Relaxed surfaces of GeS2 (P-3m1)

Miller indices refer to the conventional cell with roughly a = 3.4 Å, c = 5.6 Å. A slab's termination, or an adsorbate's site, needn't be the most stable one. Unless it was free, the lattice is the bulk crystal's, which may come from another functional.

A (0001) slab (3 Ge and 6 S atoms), relaxed in r2SCAN+rVV10:
9
Lattice="3.4104 0 0 -1.7052 2.9535 0 0 0 28.4681" pbc="T T F"
S 1.705 0.984 6.95
Ge 0 0 8.331
S 0 1.969 9.712
S 1.705 0.984 12.853
Ge 0 0 14.234
S 0 1.969 15.615
S 1.705 0.984 18.756
Ge 0 0 20.137
S 0 1.969 21.518
